Relaxed point defects in Ca3PtAs2 (Pnma)

Each is one defect in a periodic cell, named by the atoms that it adds and removes. Nearby atoms may have rearranged, and its site needn't be the most stable one. Unless it was free, the lattice is the bulk crystal's, which may come from another functional.

Pt in place of one As atom (As47Ca72Pt25, charge +1), relaxed in r2SCAN+rVV10:
144
Lattice="-11.5873 0 11.4008 11.5873 0 11.4008 0 12.9674 11.4008" pbc="T T T"
As 0.153 3.233 3.522
Pt 1.484 1.079 4.22
Ca -1.398 1.078 5.116
As 3.582 1.077 5.749
Ca 1.389 3.255 6.31
Pt -1.484 3.24 7.222
Ca -3.271 1.081 7.936
As -0.145 1.081 7.891
As -0.161 5.404 7.893
Ca 2.58 1.078 9.083
Ca 2.506 5.44 9.148
As -5.941 1.078 9.223
Pt 5.651 1.08 9.236
Pt 4.281 3.372 9.935
Ca -0.64 3.224 10.013
Ca -0.641 7.558 10.018
Ca -4.398 3.239 10.817
Ca 7.184 3.26 10.798
As -2.228 1.079 11.442
As 9.341 1.077 11.405
As 2.221 3.2 11.351
As -2.22 5.393 11.444
As 2.211 7.547 11.368
As -2.211 9.72 11.451
Ca -7.198 1.078 12.007
Ca 4.421 1.077 11.993
Ca -7.197 5.395 12.015
Ca 4.392 5.435 12.043
Ca -10.946 1.083 12.806
Ca 0.618 1.081 12.806
Ca 0.621 5.4 12.797
Ca 0.637 9.728 12.8
Pt -4.329 1.08 12.929
Pt 7.254 1.076 12.882
Pt -4.323 5.395 12.93
Pt 7.268 5.405 12.928
Pt -4.317 9.717 12.926
As -5.654 3.237 13.602
Ca -2.529 3.233 13.635
As 5.939 3.242 13.588
Ca 9.054 3.234 13.626
As -5.648 7.557 13.602
Ca -2.527 7.555 13.64
As 5.939 7.57 13.601
Ca -2.532 11.889 13.626
Ca -8.319 3.235 14.903
As 0.147 3.24 14.914
Ca 3.27 3.229 14.894
Ca -8.319 7.557 14.899
As 0.148 7.562 14.92
Ca 3.267 7.569 14.899
As 0.154 11.895 14.925
Ca 3.27 11.89 14.905
Pt 1.462 1.079 15.6
Pt -10.12 5.403 15.59
Pt 1.473 5.395 15.586
Pt 1.468 9.725 15.594
Ca -5.163 1.085 15.73
Ca 6.418 1.085 15.706
Ca -5.169 5.404 15.723
Ca 6.421 5.406 15.715
Ca -5.167 9.73 15.716
Ca 6.417 9.734 15.722
Ca -1.419 1.08 16.524
Ca -1.403 5.398 16.511
Ca 10.185 5.403 16.51
Ca -1.403 9.722 16.513
As 3.572 1.078 17.077
As 8.003 3.243 17.141
As -8.022 5.4 17.091
As 3.573 5.398 17.075
As -3.582 7.564 17.144
As 8.005 7.568 17.144
As -8.015 9.727 17.073
As 3.566 9.724 17.096
As -3.584 11.89 17.141
As -3.587 3.244 17.155
Ca 1.39 3.239 17.707
Ca -10.199 7.574 17.7
Ca 1.387 7.556 17.699
Ca 1.388 11.875 17.712
Ca 5.154 3.235 18.501
Ca -6.404 3.252 18.53
Ca -6.432 7.567 18.495
Ca 5.156 7.554 18.495
Ca -6.432 11.885 18.5
Ca 5.185 11.876 18.531
Pt -1.484 3.237 18.63
Pt -1.477 7.563 18.627
Pt 10.111 7.566 18.624
Pt -1.484 11.887 18.624
As -0.156 1.081 19.3
Ca -3.261 5.403 19.34
As -0.15 5.4 19.291
Ca 8.315 5.406 19.332
Ca -3.273 9.723 19.332
As -0.161 9.726 19.295
Ca 8.327 9.726 19.337
Ca -3.32 1.082 19.377
Ca 2.508 9.687 20.546
Ca 2.524 1.082 20.583
As -5.932 5.42 20.624
Ca 2.525 5.398 20.578
As 5.648 5.411 20.627
Ca -9.064 9.732 20.58
As -5.944 9.713 20.624
As 5.661 9.706 20.625
Pt 4.328 3.241 21.291
Pt 4.321 7.545 21.298
Pt -7.268 7.583 21.3
Pt 4.281 11.755 21.337
Pt -7.259 11.889 21.289
Ca -0.631 3.241 21.417
Ca -0.642 7.562 21.42
Ca -0.641 11.898 21.415
Ca 10.956 11.878 21.417
Ca -4.387 7.574 22.223
Ca 7.203 7.552 22.221
Ca -4.398 11.889 22.216
Ca 7.187 11.863 22.198
As 2.216 3.247 22.772
As 2.212 7.58 22.767
As -2.219 9.728 22.848
As -9.37 11.883 22.773
As 2.221 11.927 22.753
As -2.215 5.402 22.851
Ca -7.199 9.73 23.415
Ca 4.394 9.687 23.444
Ca 0.635 5.406 24.198
Ca 0.622 9.73 24.197
Pt -4.322 9.73 24.331
Ca -2.529 7.567 25.041
As -5.654 11.891 25.002
Ca -2.53 11.892 25.036
As 5.94 11.883 24.991
As 0.147 7.567 26.321
As 0.148 11.89 26.315
Ca 3.27 11.896 26.295
Pt 1.472 9.729 26.986
Ca -1.4 9.729 27.911
As -3.587 11.888 28.557
Ca 1.39 11.892 29.108
Pt -1.484 11.896 30.032
As -0.152 9.729 30.691

One Ca vacancy (As48Ca71Pt24, charge -2), relaxed in r2SCAN+rVV10:
143
Lattice="-11.5873 0 11.4008 11.5873 0 11.4008 0 12.9674 11.4008" pbc="T T T"
As 0.134 3.245 3.528
Pt 1.456 1.081 4.153
Ca -1.407 1.08 5.11
As 3.663 1.078 5.453
Ca 1.457 3.129 6.373
Pt -1.466 3.235 7.23
Ca -3.267 1.082 7.909
As -0.168 1.081 7.871
As -0.14 5.394 7.882
As -5.937 1.081 9.215
As 5.611 1.081 9.204
Ca 2.517 5.389 9.204
Pt 4.276 3.271 9.896
Ca -0.524 3.179 9.998
Ca -0.629 7.565 10.003
Ca -4.369 3.244 10.785
Ca 7.122 3.226 10.797
As -2.195 1.078 11.435
As 9.354 1.08 11.437
As -2.201 5.401 11.412
As 2.205 7.594 11.357
As -2.221 9.727 11.432
As 2.243 3.303 11.482
Ca 4.255 1.083 11.85
Ca -7.189 1.08 12.003
Ca -7.183 5.41 11.986
Ca 4.397 5.399 11.995
Ca -10.969 1.086 12.796
Ca 0.641 1.087 12.793
Ca 0.634 5.418 12.8
Ca 0.625 9.738 12.809
Pt -4.313 1.081 12.898
Pt 7.218 1.081 12.913
Pt -4.302 5.408 12.901
Pt 7.265 5.395 12.915
Pt -4.322 9.734 12.917
Ca -2.516 3.246 13.606
As 5.931 3.24 13.589
Ca 9.044 3.227 13.615
As -5.637 3.257 13.555
As -5.65 7.559 13.588
Ca -2.531 7.571 13.63
As 5.937 7.572 13.588
Ca -2.542 11.9 13.614
Ca 3.228 3.247 14.796
Ca -8.322 3.253 14.847
Ca 3.264 11.873 14.846
As 0.123 3.249 14.941
Ca -8.328 7.549 14.885
As 0.14 7.578 14.927
Ca 3.259 7.579 14.885
As 0.134 11.886 14.93
Pt 1.46 1.081 15.59
Pt -10.112 5.379 15.615
Pt 1.465 5.417 15.596
Pt 1.474 9.748 15.616
Ca -5.159 1.086 15.674
Ca 6.408 1.086 15.701
Ca -5.167 5.393 15.705
Ca 6.417 5.395 15.701
Ca -5.171 9.744 15.702
Ca 6.42 9.745 15.704
Ca -1.41 1.08 16.512
Ca -1.404 5.405 16.51
Ca 10.193 5.376 16.517
Ca -1.394 9.752 16.517
As 3.569 1.079 17.056
As -3.587 3.24 17.133
As 7.992 3.251 17.145
As -8.013 5.383 17.084
As 3.574 5.405 17.063
As -3.579 7.571 17.124
As 8.009 7.561 17.123
As -8.012 9.721 17.065
As 3.575 9.743 17.082
As -3.596 11.883 17.148
Ca 1.402 3.245 17.692
Ca -10.19 7.554 17.709
Ca 1.398 7.576 17.71
Ca 1.458 12.001 17.773
Ca -6.466 3.175 18.517
Ca 5.154 3.238 18.486
Ca -6.428 7.553 18.491
Ca 5.16 7.567 18.491
Ca -6.433 11.882 18.487
Ca 5.124 11.944 18.515
Pt -1.48 3.241 18.615
Pt -1.48 7.567 18.616
Pt 10.107 7.565 18.617
Pt -1.465 11.896 18.631
Ca -3.288 1.082 19.341
As -0.147 1.081 19.291
Ca -3.278 5.399 19.324
As -0.147 5.399 19.29
Ca 8.335 5.4 19.342
Ca -3.252 9.731 19.343
As -0.139 9.735 19.284
Ca 8.308 9.733 19.322
Ca 2.526 1.083 20.578
As -5.952 5.402 20.601
Ca 2.526 5.4 20.574
As 5.649 5.402 20.61
Ca -9.061 9.734 20.573
As -5.937 9.727 20.611
Ca 2.517 9.745 20.608
As 5.636 9.728 20.599
Pt 4.322 3.241 21.287
Pt -7.273 7.563 21.277
Pt 4.314 7.572 21.277
Pt -7.266 11.889 21.286
Pt 4.28 11.861 21.298
Ca -0.651 3.234 21.41
Ca -0.629 7.554 21.405
Ca -0.526 11.942 21.4
Ca 10.936 11.886 21.41
Ca -4.399 7.554 22.202
Ca 7.189 7.578 22.201
Ca -4.369 11.887 22.185
Ca 7.124 11.905 22.199
As 2.215 3.241 22.772
As -2.221 5.398 22.831
As 2.207 7.54 22.76
As -2.199 9.725 22.814
As -9.373 11.894 22.773
As 2.248 11.832 22.887
Ca -7.183 9.719 23.387
Ca 4.399 9.73 23.396
Ca 0.626 5.402 24.211
Ca 0.635 9.72 24.203
Pt -4.302 9.721 24.302
Ca -2.531 7.555 25.03
As -5.637 11.873 24.955
Ca -2.516 11.882 25.009
As 5.932 11.891 24.992
Ca 3.227 11.881 26.194
As 0.141 7.552 26.327
As 0.123 11.881 26.341
Pt 1.467 9.712 27
Ca -1.404 9.723 27.91
As -3.586 11.893 28.532
Ca 1.402 11.887 29.093
Pt -1.48 11.889 30.016
As -0.148 9.73 30.69
